Relaxed structures: In0.1875Al0.5625Ga0.25Sb/Al0.5625Ga0.4375As0.375Sb0.625 on GaSb(110)

Each layer is strained to the substrate's lattice, and an alloy is one quasirandom cell.

Bulk In0.1875Al0.5625Ga0.25Sb, strained in its (110) plane (9 Al, 4 Ga, 3 In and 16 Sb atoms), relaxed in r2SCAN+rVV10:
32
Lattice="8.6394 0 0 0 12.218 0 0 0 8.9012" pbc="T T T"
Sb 2.082 4.559 1.015
In 4.33 0.007 1.092
Sb 6.559 4.49 1.103
In 4.337 6.147 1.1
Al 8.624 6.136 1.089
Sb 2.086 10.597 1.102
Sb 6.557 10.58 1.109
Al 8.63 12.209 1.085
Sb 8.56 1.415 3.339
Sb 0.002 7.59 3.344
Sb 4.4 1.511 3.426
In 2.132 3.08 3.365
Al 6.509 3.073 3.367
Sb 4.318 7.677 3.436
Al 2.134 9.172 3.367
Al 6.506 9.166 3.371
Al 8.63 0.002 5.577
Sb 6.485 4.594 5.575
Ga 4.332 6.138 5.591
Al 8.627 6.147 5.582
Sb 2.147 10.693 5.574
Sb 6.491 10.68 5.575
Al 4.329 12.213 5.587
Sb 2.157 4.659 5.655
Sb 4.321 1.599 7.706
Sb 4.32 7.715 7.703
Sb 8.637 1.509 7.771
Ga 2.134 3.068 7.755
Ga 6.505 3.075 7.759
Sb 8.633 7.63 7.778
Ga 2.132 9.176 7.76
Al 6.503 9.183 7.762

A superlattice of the two layers (36 Al, 12 As, 22 Ga, 6 In and 52 Sb atoms), relaxed in r2SCAN:
128
Lattice="8.6394 0 0 0 12.218 0 0 0 34.4588" pbc="T T T"
Al 8.62 6.228 1.015
Sb 2.058 4.615 1.073
In 4.344 6.163 1.141
In 4.332 12.172 1.145
Sb 6.587 4.536 1.195
Sb 6.574 10.529 1.151
Sb 2.063 10.56 1.175
Al 8.623 12.189 1.151
Sb 8.555 1.418 3.39
In 2.122 3.095 3.404
Al 6.515 3.086 3.432
Sb 0 7.594 3.35
Al 2.126 9.175 3.449
Al 6.509 9.169 3.441
Sb 4.399 1.517 3.453
Sb 4.317 7.688 3.488
Al 4.328 0.014 5.63
Al 8.63 0.012 5.633
Sb 6.484 4.598 5.635
Ga 4.33 6.144 5.641
Al 8.626 6.152 5.601
Sb 2.148 10.708 5.638
Sb 6.489 10.695 5.632
Sb 2.154 4.662 5.703
Sb 8.637 1.513 7.829
Sb 4.32 1.605 7.757
Ga 2.132 3.075 7.807
Ga 6.506 3.079 7.811
Sb 8.631 7.639 7.807
Sb 4.321 7.722 7.759
Ga 2.131 9.184 7.815
Al 6.502 9.195 7.818
In 4.329 0.01 10.045
Sb 6.563 4.506 10.04
Sb 2.081 4.575 9.961
Al 8.625 6.149 10.029
Al 8.629 12.209 10.043
In 4.339 6.161 10.068
Sb 2.084 10.596 10.064
Sb 6.558 10.579 10.076
Sb 8.56 1.425 12.289
In 2.126 3.105 12.315
Al 6.516 3.093 12.295
Sb 0.003 7.575 12.307
Al 2.129 9.165 12.327
Al 6.512 9.159 12.339
Sb 4.402 1.54 12.364
Sb 4.319 7.681 12.416
Al 4.335 0.001 14.5
Al 8.628 -0.001 14.519
Sb 6.481 4.597 14.508
Sb 2.158 10.698 14.516
Sb 6.485 10.671 14.539
Sb 2.167 4.665 14.621
Ga 4.338 6.171 14.598
Al 8.628 6.169 14.581
Sb 0.003 1.495 16.716
Sb 4.323 1.471 16.704
Ga 2.172 3.039 16.701
Ga 6.474 3.038 16.658
Sb 0 7.732 16.75
Sb 4.329 7.709 16.77
Ga 2.165 9.256 16.759
Al 6.486 9.277 16.809
Sb 2.148 4.606 18.823
Sb 6.497 4.611 18.785
As 2.149 10.673 18.815
As 6.499 10.69 18.84
Al 4.321 12.012 18.807
Ga 4.319 6.137 18.906
Al 0.009 6.19 18.922
Al 0.006 12.101 18.88
As 8.632 1.483 20.817
Ga 6.573 2.961 20.84
As 4.323 7.689 20.829
Ga 2.166 9.087 20.768
Ga 6.481 9.085 20.781
Sb 4.321 1.487 20.86
Al 2.041 2.939 20.867
As 0.003 7.705 20.884
Al 8.637 0.042 22.819
Ga 4.321 6.205 22.836
Sb 2.127 4.666 22.913
Sb 6.511 4.656 22.906
Sb 2.129 10.647 22.921
Sb 6.513 10.644 22.931
Ga 8.638 6.303 22.973
Ga 4.324 12.133 22.952
Al 2.163 3.066 25.046
Al 6.477 3.056 25.046
Sb 0.002 1.483 25.063
Sb 4.318 1.467 25.078
Sb 4.322 7.691 25.063
As 8.638 7.705 25.093
Al 2.045 9.158 25.144
Al 6.596 9.156 25.147
Al -0.001 6.272 27.142
As 6.514 10.637 27.148
Al 4.324 11.965 27.133
Sb 2.126 4.647 27.164
Sb 6.511 4.641 27.167
Ga 4.32 6.142 27.215
As 2.127 10.639 27.15
Al 8.637 12.08 27.221
As 8.632 1.475 29.15
As 4.32 7.69 29.14
Ga 2.162 9.088 29.12
Ga 6.478 9.088 29.116
Sb 4.321 1.458 29.181
Al 2.038 2.933 29.186
Ga 6.575 2.951 29.204
As -0.001 7.718 29.171
Ga 4.318 6.173 31.117
Al 8.638 0.05 31.162
Sb 2.122 4.652 31.231
Ga 8.638 6.263 31.227
Sb 6.512 4.649 31.262
Sb 2.119 10.653 31.271
Sb 6.519 10.658 31.26
Ga 4.32 12.139 31.316
Sb 4.323 7.709 33.279
Sb 8.638 1.499 33.401
Sb 4.319 1.597 33.354
Al 2.128 3.094 33.387
Al 6.509 3.093 33.432
As 8.63 7.602 33.368
Al 2.014 9.065 33.416
Al 6.621 9.065 33.388
